Relaxed structures from a DFT study of an adlayer of Cp on Si-terminated NiSi2(111)

They can include metastable forms and reference structures, such as a clean host or a free molecule. Learned potentials proposed many of the starting structures, and made any amorphous part.

A slab (C30H30Ni48Si96), relaxed in rev-vdW-DF2 with the first 72 atoms held:
204
Lattice="13.3188 0 0 -6.6594 11.5344 0 0 0 30" pbc="T T F"
Si 2.22 0 6
Si 8.879 0 6
Si -1.11 1.922 6
Si 5.549 1.922 6
Si 2.22 3.845 6
Si 8.879 3.845 6
Si -1.11 5.767 6
Si 5.55 5.767 6
Si -4.44 7.69 6
Si 2.22 7.69 6
Si -1.11 9.612 6
Si 5.55 9.612 6
Ni 4.44 0 6.785
Ni 11.099 0 6.785
Ni 1.11 1.922 6.785
Ni 7.769 1.922 6.785
Ni -2.22 3.845 6.785
Ni 4.44 3.845 6.785
Ni 1.11 5.767 6.785
Ni 7.769 5.767 6.785
Ni -2.22 7.69 6.785
Ni 4.44 7.69 6.785
Ni -5.549 9.612 6.785
Ni 1.11 9.612 6.785
Si 0 0 7.57
Si 6.659 0 7.57
Si 3.33 1.922 7.57
Si 9.989 1.922 7.57
Si 0 3.845 7.57
Si 6.659 3.845 7.57
Si -3.33 5.767 7.57
Si 3.33 5.767 7.57
Si 0 7.69 7.57
Si 6.659 7.69 7.57
Si -3.33 9.612 7.57
Si 3.33 9.612 7.57
Si 4.44 0 9.139
Si 11.099 0 9.139
Si 1.11 1.922 9.139
Si 7.769 1.922 9.139
Si -2.22 3.845 9.139
Si 4.44 3.845 9.139
Si 1.11 5.767 9.139
Si 7.769 5.767 9.139
Si -2.22 7.69 9.139
Si 4.44 7.69 9.139
Si -5.549 9.612 9.139
Si 1.11 9.612 9.139
Ni 0 0 9.924
Ni 6.659 0 9.924
Ni 3.33 1.922 9.924
Ni 9.989 1.922 9.924
Ni 0 3.845 9.924
Ni 6.659 3.845 9.924
Ni -3.33 5.767 9.924
Ni 3.33 5.767 9.924
Ni 0 7.69 9.924
Ni 6.659 7.69 9.924
Ni -3.33 9.612 9.924
Ni 3.33 9.612 9.924
Si 2.22 0 10.709
Si 8.879 0 10.709
Si -1.11 1.922 10.709
Si 5.549 1.922 10.709
Si 2.22 3.845 10.709
Si 8.879 3.845 10.709
Si -1.11 5.767 10.709
Si 5.55 5.767 10.709
Si -4.44 7.69 10.709
Si 2.22 7.69 10.709
Si -1.11 9.612 10.709
Si 5.55 9.612 10.709
Si 0.005 0.013 12.288
Si 6.665 0.013 12.288
Si 3.344 1.934 12.288
Si 10.003 1.934 12.288
Si 0.005 3.858 12.288
Si 6.665 3.858 12.288
Si -3.316 5.779 12.288
Si 3.344 5.779 12.288
Si 0.005 7.703 12.288
Si 6.664 7.703 12.288
Si -3.316 9.623 12.288
Si 3.344 9.624 12.288
Ni 2.223 0.01 13.038
Ni 8.883 0.01 13.038
Ni 2.223 3.855 13.037
Ni 8.882 3.855 13.038
Ni -4.436 7.7 13.038
Ni 2.223 7.7 13.038
Ni -1.094 1.934 13.063
Ni 5.565 1.934 13.062
Ni -1.094 5.779 13.062
Ni 5.565 5.779 13.062
Ni -1.094 9.623 13.062
Ni 5.565 9.623 13.063
Si 4.443 0.006 13.848
Si 11.102 0.006 13.849
Si 1.121 1.929 13.832
Si 7.781 1.929 13.833
Si -2.217 3.851 13.848
Si 4.442 3.851 13.847
Si 1.121 5.774 13.832
Si 7.781 5.774 13.833
Si -2.217 7.696 13.848
Si 4.442 7.696 13.848
Si -5.538 9.619 13.832
Si 1.121 9.619 13.833
Si 2.231 0.004 15.45
Si 2.231 3.849 15.449
Si 8.89 3.848 15.449
Si -4.429 7.693 15.45
Si 2.231 7.693 15.45
Si 8.891 0.004 15.45
Si -1.093 1.952 15.503
Si 5.567 1.952 15.502
Si -1.093 5.797 15.502
Si 5.566 5.797 15.503
Si -1.092 9.642 15.503
Si 5.567 9.642 15.503
Ni 4.444 0.024 16.131
Ni 11.104 0.024 16.132
Ni 1.135 1.927 16.097
Ni 7.795 1.927 16.098
Ni -2.216 3.869 16.13
Ni 4.443 3.869 16.129
Ni 1.135 5.771 16.098
Ni 7.794 5.771 16.099
Ni -2.216 7.713 16.13
Ni 4.444 7.714 16.131
Ni -5.524 9.615 16.098
Ni 1.136 9.616 16.098
Si 3.33 1.933 16.908
Si 9.99 1.933 16.91
Si -3.329 5.777 16.908
Si 3.33 5.777 16.908
Si -3.329 9.621 16.908
Si 3.33 9.622 16.909
Si 0.011 0.022 16.962
Si 6.67 0.022 16.961
Si 0.009 3.867 16.96
Si 6.667 3.867 16.961
Si 0.009 7.712 16.961
Si 6.669 7.711 16.962
H -0.294 2.469 18.836
H 6.354 2.468 18.834
H -0.294 6.315 18.838
H 6.362 6.316 18.839
H -0.287 10.159 18.839
H 6.378 10.161 18.841
C -0.022 3.547 18.869
C 6.628 3.545 18.869
C -0.018 7.391 18.87
C 6.642 7.391 18.87
C -0.012 11.236 18.87
C 6.656 11.237 18.87
H 2.225 3.324 19.2
H 8.873 3.32 19.21
H 2.23 7.161 19.195
H 8.888 7.154 19.195
H -4.413 11.003 19.18
H 2.236 11.009 19.192
H 4.606 0.477 19.544
H -2.067 4.319 19.533
H 4.58 4.32 19.525
H -2.059 8.171 19.54
H 4.603 8.178 19.542
C -5.349 11.425 19.545
H 11.28 0.485 19.555
C 1.284 3.741 19.555
C 7.931 3.738 19.561
C 1.291 7.582 19.553
C 7.951 7.578 19.553
C 1.297 11.428 19.551
C 5.676 0.423 19.741
C 12.352 0.428 19.746
C -0.998 4.268 19.735
C 5.649 4.267 19.731
C -0.989 8.116 19.738
C 5.673 8.119 19.74
C 1.123 0.625 20.676
C 7.761 0.625 20.682
C 1.082 4.474 20.685
C 7.725 4.472 20.689
C 1.095 8.316 20.682
C 7.758 8.314 20.682
C -0.289 0.941 20.81
C 6.347 0.937 20.809
C -0.333 4.784 20.805
C 6.31 4.783 20.804
C -0.319 8.63 20.807
C 6.345 8.632 20.807
H 1.899 0.93 21.378
H 8.532 0.932 21.388
H 1.849 4.783 21.394
H 8.491 4.781 21.401
H -4.788 8.619 21.388
H 1.866 8.623 21.389
H -0.722 1.526 21.622
H 5.908 1.52 21.619
H -0.777 5.366 21.613
H 5.864 5.367 21.609
H -0.758 9.214 21.616
H 5.909 9.219 21.615

A slab (C30H30Ni48Si96), relaxed in rev-vdW-DF2 with the first 72 atoms held:
204
Lattice="13.3188 0 0 -6.6594 11.5344 0 0 0 30" pbc="T T F"
Si 2.22 0 6
Si 8.879 0 6
Si -1.11 1.922 6
Si 5.549 1.922 6
Si 2.22 3.845 6
Si 8.879 3.845 6
Si -1.11 5.767 6
Si 5.55 5.767 6
Si -4.44 7.69 6
Si 2.22 7.69 6
Si -1.11 9.612 6
Si 5.55 9.612 6
Ni 4.44 0 6.785
Ni 11.099 0 6.785
Ni 1.11 1.922 6.785
Ni 7.769 1.922 6.785
Ni -2.22 3.845 6.785
Ni 4.44 3.845 6.785
Ni 1.11 5.767 6.785
Ni 7.769 5.767 6.785
Ni -2.22 7.69 6.785
Ni 4.44 7.69 6.785
Ni -5.549 9.612 6.785
Ni 1.11 9.612 6.785
Si 0 0 7.57
Si 6.659 0 7.57
Si 3.33 1.922 7.57
Si 9.989 1.922 7.57
Si 0 3.845 7.57
Si 6.659 3.845 7.57
Si -3.33 5.767 7.57
Si 3.33 5.767 7.57
Si 0 7.69 7.57
Si 6.659 7.69 7.57
Si -3.33 9.612 7.57
Si 3.33 9.612 7.57
Si 4.44 0 9.139
Si 11.099 0 9.139
Si 1.11 1.922 9.139
Si 7.769 1.922 9.139
Si -2.22 3.845 9.139
Si 4.44 3.845 9.139
Si 1.11 5.767 9.139
Si 7.769 5.767 9.139
Si -2.22 7.69 9.139
Si 4.44 7.69 9.139
Si -5.549 9.612 9.139
Si 1.11 9.612 9.139
Ni 0 0 9.924
Ni 6.659 0 9.924
Ni 3.33 1.922 9.924
Ni 9.989 1.922 9.924
Ni 0 3.845 9.924
Ni 6.659 3.845 9.924
Ni -3.33 5.767 9.924
Ni 3.33 5.767 9.924
Ni 0 7.69 9.924
Ni 6.659 7.69 9.924
Ni -3.33 9.612 9.924
Ni 3.33 9.612 9.924
Si 2.22 0 10.709
Si 8.879 0 10.709
Si -1.11 1.922 10.709
Si 5.549 1.922 10.709
Si 2.22 3.845 10.709
Si 8.879 3.845 10.709
Si -1.11 5.767 10.709
Si 5.55 5.767 10.709
Si -4.44 7.69 10.709
Si 2.22 7.69 10.709
Si -1.11 9.612 10.709
Si 5.55 9.612 10.709
Si 6.695 0.019 12.285
Si 3.298 1.948 12.3
Si 10.005 1.911 12.312
Si 0.003 3.832 12.291
Si 6.681 3.874 12.284
Si 3.336 5.8 12.307
Si 9.989 5.76 12.28
Si 0.046 7.693 12.273
Si 6.655 7.72 12.274
Si -3.351 9.629 12.278
Si 3.342 9.621 12.313
Si 6.646 11.529 12.292
Ni 2.192 0.004 13.031
Ni 5.556 1.945 13.005
Ni 8.892 3.85 13.045
Ni -1.079 5.76 13.03
Ni 5.579 5.809 13.04
Ni 8.853 7.682 13.044
Ni -1.081 9.624 12.985
Ni -1.09 1.903 13.053
Ni 2.185 3.885 13.101
Ni 2.226 7.708 13.099
Ni 5.551 9.617 13.07
Ni 2.239 11.529 13.082
Si -2.208 7.703 13.576
Si 4.431 0.003 13.709
Si 4.445 3.876 13.709
Si 7.782 1.926 13.802
Si -2.201 3.825 13.799
Si 1.117 1.91 13.912
Si 7.77 5.746 13.896
Si 1.1 5.805 13.925
Si 4.445 7.706 13.894
Si 1.109 9.632 13.911
Si 7.758 9.614 13.864
Si 4.453 11.523 13.918
Si 5.529 1.94 15.374
Si -1.112 5.766 15.42
Si -1.142 9.626 15.365
Si -1.072 1.866 15.516
Si 8.9 3.803 15.497
Si 2.14 3.907 15.54
Si 5.583 5.795 15.461
Si 8.778 7.63 15.456
Si 5.575 9.622 15.544
Si -4.492 11.522 15.502
Si 2.226 7.761 15.558
Si 2.225 11.516 15.604
Ni -2.32 7.675 15.74
Ni 4.388 3.912 15.926
Ni -2.266 11.511 15.929
Ni -2.161 3.83 16.05
Ni 7.737 1.912 16.059
Ni 7.786 9.573 16.142
Ni 1.164 1.915 16.215
Ni 7.762 5.675 16.225
Ni 4.446 7.709 16.181
Ni 1.007 9.643 16.217
Ni 4.47 11.516 16.203
Ni 1.026 5.911 16.288
Si -3.255 5.799 16.846
Si -3.258 9.546 16.809
Si 3.551 1.942 16.93
Si 9.998 1.966 16.92
Si 3.36 5.752 16.894
Si -0.289 7.788 16.913
Si 6.48 0.131 17.017
Si 6.532 3.732 16.974
Si -0.023 3.786 16.982
Si 6.669 7.641 16.996
Si 3.281 9.617 17.082
Si -6.598 11.516 17.177
C 1.148 5.825 18.367
C -1.534 7.723 18.441
C 4.731 1.992 18.527
H -3.857 11.448 18.536
C -2.495 6.492 18.551
C -2.522 8.928 18.571
C 5.705 3.203 18.722
C 0.452 4.514 18.741
C 2.628 5.657 18.718
C 5.673 0.761 18.759
C 9.839 2.123 18.842
H 7.284 9.879 18.81
H 0.734 6.7 18.882
H 8.973 1.462 19.033
H 5.201 4.127 19.038
H 8.784 4.138 19.04
H -2.005 5.604 18.961
C 3.136 9.737 19.048
H -2.043 9.81 19.013
H 3.345 10.82 19.143
C -6.025 10.958 19.055
H -1.546 11.435 19.149
H 3.07 6.522 19.233
H -0.488 4.627 19.299
C -4.647 11.47 19.285
H 11.541 0.73 19.383
H 4.053 2.01 19.4
C 9.594 3.491 19.371
C -3.596 7.015 19.397
H -0.952 7.726 19.39
C -3.61 8.363 19.414
H 0.879 9.834 19.365
C 1.481 3.747 19.478
C 2.669 4.389 19.484
C 11.055 1.68 19.56
H 5.183 8.879 19.602
C 6.642 1.307 19.749
C 6.645 2.657 19.741
C 1.828 9.402 19.679
C 4.117 8.919 19.814
H 1.283 2.78 19.941
H 8.985 6.377 19.888
H -4.335 8.983 19.939
H 3.55 4.034 20.015
C 10.529 3.767 20.324
H 7.278 0.677 20.375
C 11.444 2.645 20.436
H 7.286 3.279 20.363
C 6.62 11.195 20.362
C 2.111 0.427 20.55
H 5.62 10.854 20.616
C 2.034 8.515 20.69
C 3.456 8.211 20.771
H 10.594 4.682 20.915
H 2.999 0.873 21.001
H -1.018 2.591 21.106
C 0.839 0.242 21.225
H 1.267 8.092 21.34
H 3.906 7.515 21.478
H 0.637 0.495 22.266

A slab (C30H30Ni48Si96), relaxed in rev-vdW-DF2 with the first 72 atoms held:
204
Lattice="13.3188 0 0 -6.6594 11.5344 0 0 0 30" pbc="T T F"
Si 2.22 0 6
Si 8.879 0 6
Si -1.11 1.922 6
Si 5.549 1.922 6
Si 2.22 3.845 6
Si 8.879 3.845 6
Si -1.11 5.767 6
Si 5.55 5.767 6
Si -4.44 7.69 6
Si 2.22 7.69 6
Si -1.11 9.612 6
Si 5.55 9.612 6
Ni 4.44 0 6.785
Ni 11.099 0 6.785
Ni 1.11 1.922 6.785
Ni 7.769 1.922 6.785
Ni -2.22 3.845 6.785
Ni 4.44 3.845 6.785
Ni 1.11 5.767 6.785
Ni 7.769 5.767 6.785
Ni -2.22 7.69 6.785
Ni 4.44 7.69 6.785
Ni -5.549 9.612 6.785
Ni 1.11 9.612 6.785
Si 0 0 7.57
Si 6.659 0 7.57
Si 3.33 1.922 7.57
Si 9.989 1.922 7.57
Si 0 3.845 7.57
Si 6.659 3.845 7.57
Si -3.33 5.767 7.57
Si 3.33 5.767 7.57
Si 0 7.69 7.57
Si 6.659 7.69 7.57
Si -3.33 9.612 7.57
Si 3.33 9.612 7.57
Si 4.44 0 9.139
Si 11.099 0 9.139
Si 1.11 1.922 9.139
Si 7.769 1.922 9.139
Si -2.22 3.845 9.139
Si 4.44 3.845 9.139
Si 1.11 5.767 9.139
Si 7.769 5.767 9.139
Si -2.22 7.69 9.139
Si 4.44 7.69 9.139
Si -5.549 9.612 9.139
Si 1.11 9.612 9.139
Ni 0 0 9.924
Ni 6.659 0 9.924
Ni 3.33 1.922 9.924
Ni 9.989 1.922 9.924
Ni 0 3.845 9.924
Ni 6.659 3.845 9.924
Ni -3.33 5.767 9.924
Ni 3.33 5.767 9.924
Ni 0 7.69 9.924
Ni 6.659 7.69 9.924
Ni -3.33 9.612 9.924
Ni 3.33 9.612 9.924
Si 2.22 0 10.709
Si 8.879 0 10.709
Si -1.11 1.922 10.709
Si 5.549 1.922 10.709
Si 2.22 3.845 10.709
Si 8.879 3.845 10.709
Si -1.11 5.767 10.709
Si 5.55 5.767 10.709
Si -4.44 7.69 10.709
Si 2.22 7.69 10.709
Si -1.11 9.612 10.709
Si 5.55 9.612 10.709
Si 6.683 0.022 12.276
Si 13.31 0.007 12.291
Si 10.013 1.92 12.296
Si 3.307 1.951 12.298
Si 0.004 3.842 12.288
Si 6.682 3.873 12.294
Si 3.347 5.796 12.308
Si 9.988 5.765 12.286
Si 0.034 7.689 12.277
Si 6.659 7.72 12.298
Si -3.35 9.63 12.278
Si 3.348 9.616 12.308
Ni 2.192 0.006 13.005
Ni 5.556 1.94 13.019
Ni 8.901 3.846 13.04
Ni -1.085 5.754 13.048
Ni -1.088 9.629 12.985
Ni 2.231 11.53 13.044
Ni -1.083 1.921 13.073
Ni 2.192 3.89 13.075
Ni 5.585 5.804 13.06
Ni 2.223 7.7 13.079
Ni 8.858 7.694 13.051
Ni 5.562 9.628 13.061
Si -2.211 7.702 13.603
Si 4.419 0.004 13.743
Si 4.442 3.87 13.74
Si 7.787 1.925 13.8
Si 11.1 0.001 13.865
Si 1.138 1.919 13.881
Si -2.206 3.831 13.864
Si 1.106 5.798 13.922
Si 7.793 5.754 13.899
Si 4.445 7.716 13.888
Si -5.551 9.625 13.889
Si 1.106 9.631 13.857
Si 5.544 1.943 15.392
Si -1.125 5.761 15.444
Si -1.161 9.622 15.365
Si -1.053 1.887 15.505
Si 8.92 3.807 15.477
Si 2.191 3.928 15.512
Si 5.607 5.831 15.529
Si 8.777 7.664 15.517
Si 2.236 7.765 15.54
Si -4.443 11.527 15.465
Si 2.228 11.505 15.49
Si 5.585 9.653 15.56
Ni -2.329 7.681 15.772
Ni 4.417 3.932 15.967
Ni -2.251 11.506 15.974
Ni 11.11 0.015 16.137
Ni 7.77 1.894 16.052
Ni 1.011 9.633 16.133
Ni 1.238 1.936 16.156
Ni -2.154 3.821 16.155
Ni 7.806 5.698 16.196
Ni 4.448 7.767 16.166
Ni -5.531 9.609 16.175
Ni 1.041 5.89 16.282
Si -0.255 7.776 16.846
Si 9.962 1.927 16.935
Si 6.589 3.752 16.924
Si -3.235 5.812 16.939
Si 3.387 5.816 16.886
Si -3.253 9.553 16.91
Si 0.068 0.058 16.996
Si 6.514 0.085 16.98
Si 0.049 3.765 16.973
Si 3.674 1.932 17.062
Si 6.642 7.667 17.081
Si 3.28 9.701 17.09
C 1.176 5.754 18.369
C -1.396 7.712 18.432
H 2.022 11.014 18.516
C 4.974 1.961 18.613
C -2.322 6.467 18.63
C -2.383 8.904 18.635
C 5.968 3.163 18.701
C 0.633 4.364 18.733
C 2.666 5.761 18.704
C 5.917 0.728 18.786
C 13.217 0.012 18.923
H -1.778 5.567 18.949
H 0.646 6.557 18.882
C 2.619 10.172 18.924
C 6.724 7.566 19.035
H 1.023 8.569 18.97
H -1.864 9.805 18.988
H 5.866 10.683 18.975
H 5.515 4.072 19.109
H 3.029 6.667 19.214
H 7.636 8.171 19.188
H 11.719 1.701 19.292
C 1.805 3.674 19.336
H 7.65 5.501 19.256
H -1.249 11.414 19.266
H -0.243 4.37 19.405
C 2.888 4.474 19.39
H -0.774 7.735 19.355
H -4.84 10.459 19.447
H 4.343 1.998 19.523
C 7.082 2.623 19.53
C 1.757 9.13 19.535
C 12.622 1.185 19.62
C 7.044 1.277 19.593
C 6.894 6.201 19.602
C -3.271 6.979 19.644
C -3.311 8.33 19.644
H 1.768 2.654 19.706
H 5.147 9.107 19.67
C -5.536 11.249 19.709
C 5.571 8.116 19.795
H 3.833 4.202 19.852
H 7.866 3.247 19.965
H 4.106 11.508 20.022
H 7.774 0.651 20.111
C 3.42 10.672 20.069
H 9.442 6.339 20.284
H -3.937 8.927 20.308
C 5.97 6.004 20.582
C 0.048 1.464 20.724
C 5.146 7.194 20.7
C 1.187 0.558 20.775
C 2.037 9.025 20.863
H 5.865 5.106 21.192
C 3.057 10.001 21.199
H -0.147 2.259 21.444
H 4.325 7.325 21.403
H 1.961 0.569 21.543
H 1.57 8.333 21.564
H 3.459 10.174 22.197

A slab (C35H35Ni48Si96), relaxed in rev-vdW-DF2 with the first 72 atoms held:
214
Lattice="13.3188 0 0 -6.6594 11.5344 0 0 0 30" pbc="T T F"
Si 2.22 0 6
Si 8.879 0 6
Si -1.11 1.922 6
Si 5.549 1.922 6
Si 2.22 3.845 6
Si 8.879 3.845 6
Si -1.11 5.767 6
Si 5.55 5.767 6
Si -4.44 7.69 6
Si 2.22 7.69 6
Si -1.11 9.612 6
Si 5.55 9.612 6
Ni 4.44 0 6.785
Ni 11.099 0 6.785
Ni 1.11 1.922 6.785
Ni 7.769 1.922 6.785
Ni -2.22 3.845 6.785
Ni 4.44 3.845 6.785
Ni 1.11 5.767 6.785
Ni 7.769 5.767 6.785
Ni -2.22 7.69 6.785
Ni 4.44 7.69 6.785
Ni -5.549 9.612 6.785
Ni 1.11 9.612 6.785
Si 0 0 7.57
Si 6.659 0 7.57
Si 3.33 1.922 7.57
Si 9.989 1.922 7.57
Si 0 3.845 7.57
Si 6.659 3.845 7.57
Si -3.33 5.767 7.57
Si 3.33 5.767 7.57
Si 0 7.69 7.57
Si 6.659 7.69 7.57
Si -3.33 9.612 7.57
Si 3.33 9.612 7.57
Si 4.44 0 9.139
Si 11.099 0 9.139
Si 1.11 1.922 9.139
Si 7.769 1.922 9.139
Si -2.22 3.845 9.139
Si 4.44 3.845 9.139
Si 1.11 5.767 9.139
Si 7.769 5.767 9.139
Si -2.22 7.69 9.139
Si 4.44 7.69 9.139
Si -5.549 9.612 9.139
Si 1.11 9.612 9.139
Ni 0 0 9.924
Ni 6.659 0 9.924
Ni 3.33 1.922 9.924
Ni 9.989 1.922 9.924
Ni 0 3.845 9.924
Ni 6.659 3.845 9.924
Ni -3.33 5.767 9.924
Ni 3.33 5.767 9.924
Ni 0 7.69 9.924
Ni 6.659 7.69 9.924
Ni -3.33 9.612 9.924
Ni 3.33 9.612 9.924
Si 2.22 0 10.709
Si 8.879 0 10.709
Si -1.11 1.922 10.709
Si 5.549 1.922 10.709
Si 2.22 3.845 10.709
Si 8.879 3.845 10.709
Si -1.11 5.767 10.709
Si 5.55 5.767 10.709
Si -4.44 7.69 10.709
Si 2.22 7.69 10.709
Si -1.11 9.612 10.709
Si 5.55 9.612 10.709
Si 6.702 0.02 12.283
Si 3.303 1.944 12.299
Si 10.008 1.908 12.31
Si 0.004 3.827 12.29
Si 6.679 3.88 12.293
Si 3.336 5.793 12.307
Si 9.988 5.757 12.285
Si 0.044 7.693 12.267
Si 6.654 7.72 12.295
Si -3.357 9.629 12.277
Si 3.349 9.615 12.314
Si 6.645 11.532 12.297
Ni 2.189 0.002 13.03
Ni 5.566 1.943 13.007
Ni 8.893 3.844 13.041
Ni -1.071 5.756 13.023
Ni 8.858 7.683 13.046
Ni -1.085 9.628 12.971
Ni -1.091 1.904 13.063
Ni 2.185 3.875 13.093
Ni 5.569 5.815 13.053
Ni 2.224 7.699 13.075
Ni 5.555 9.622 13.059
Ni 2.248 11.524 13.084
Si -2.204 7.7 13.562
Si 4.43 0.005 13.695
Si 4.441 3.871 13.715
Si 7.792 1.922 13.809
Si -2.203 3.828 13.797
Si 1.118 1.907 13.909
Si 1.111 5.798 13.913
Si 7.768 5.752 13.889
Si 4.434 7.722 13.91
Si 1.106 9.624 13.865
Si 7.754 9.609 13.874
Si 4.46 11.52 13.944
Si -1.171 9.623 15.338
Si 5.545 1.939 15.374
Si -1.114 5.766 15.406
Si -1.072 1.872 15.531
Si 8.903 3.797 15.501
Si 2.155 3.902 15.532
Si 5.565 5.822 15.513
Si 8.759 7.618 15.502
Si 2.216 7.77 15.541
Si -4.503 11.505 15.503
Si 5.575 9.629 15.58
Si 2.248 11.492 15.58
Ni -2.339 7.666 15.721
Ni 4.396 3.919 15.934
Ni -2.281 11.511 15.911
Ni -2.159 3.847 16.047
Ni 7.768 1.886 16.069
Ni 0.981 9.631 16.141
Ni 7.777 9.556 16.147
Ni 1.173 1.912 16.208
Ni 7.754 5.664 16.19
Ni 4.403 7.752 16.193
Ni 4.486 11.526 16.247
Ni 1.048 5.892 16.268
Si -0.285 7.758 16.825
Si -3.254 9.532 16.822
Si 3.562 1.942 16.923
Si 10.012 1.978 16.942
Si -3.269 5.803 16.874
Si 3.37 5.771 16.912
Si 6.477 0.102 16.97
Si 6.547 3.716 16.97
Si -0.013 3.783 16.967
Si 6.616 7.621 17.059
Si 3.235 9.685 17.173
Si -6.551 11.518 17.203
C 1.174 5.813 18.349
C -1.462 7.704 18.387
C 4.762 1.949 18.506
H -3.732 11.467 18.501
C -2.433 6.496 18.554
C -2.412 8.927 18.551
H 1.971 11.063 18.558
C 5.697 0.712 18.722
C 5.734 3.15 18.706
C 0.489 4.499 18.718
C 2.645 5.675 18.733
H 0.729 6.681 18.842
C 10.032 2.211 18.859
H -1.934 5.596 18.927
H 0.691 8.791 18.923
H -1.875 9.805 18.926
H 7.415 9.953 18.871
H 5.23 4.065 19.034
C 6.625 7.538 19.01
C 2.476 10.169 18.984
C -5.892 11.034 19.085
H -1.519 11.391 19.124
H 9.278 1.462 19.175
H 8.774 4.088 19.15
H 7.597 8.027 19.201
H 11.95 1.054 19.262
H -0.442 4.609 19.289
H 3.063 6.548 19.258
H -0.869 7.696 19.328
C -4.499 11.52 19.272
H 4.092 1.969 19.383
C 9.655 3.528 19.445
C 1.527 3.728 19.438
H 7.326 5.408 19.354
C 11.34 1.915 19.502
C 2.703 4.391 19.471
C -3.43 7.048 19.504
C -3.416 8.399 19.509
C 1.475 9.221 19.531
H 5.197 9.256 19.481
C 6.618 6.186 19.623
C 6.685 1.242 19.702
C 6.684 2.591 19.712
C 5.502 8.235 19.687
H 1.344 2.747 19.875
H 3.589 4.038 19.993
H 9.21 6.431 20.09
H -4.053 9.044 20.115
C 3.268 10.552 20.176
H 4.035 11.315 20.173
H 7.319 0.6 20.319
C 11.611 2.862 20.437
H 7.319 3.202 20.352
C 10.562 3.865 20.404
C 6.8 11.287 20.412
C 2.313 0.466 20.536
C 5.635 6.123 20.56
C 4.936 7.396 20.596
H 5.81 10.958 20.702
C 1.68 9.053 20.866
H 3.227 0.877 20.967
H 10.528 4.749 21.041
H -0.841 2.877 21.098
C 1.057 0.315 21.247
H 5.408 5.267 21.197
H 4.097 7.635 21.247
C 2.79 9.898 21.271
H 1.098 8.412 21.53
H 0.892 0.572 22.294
H 3.164 10.001 22.29
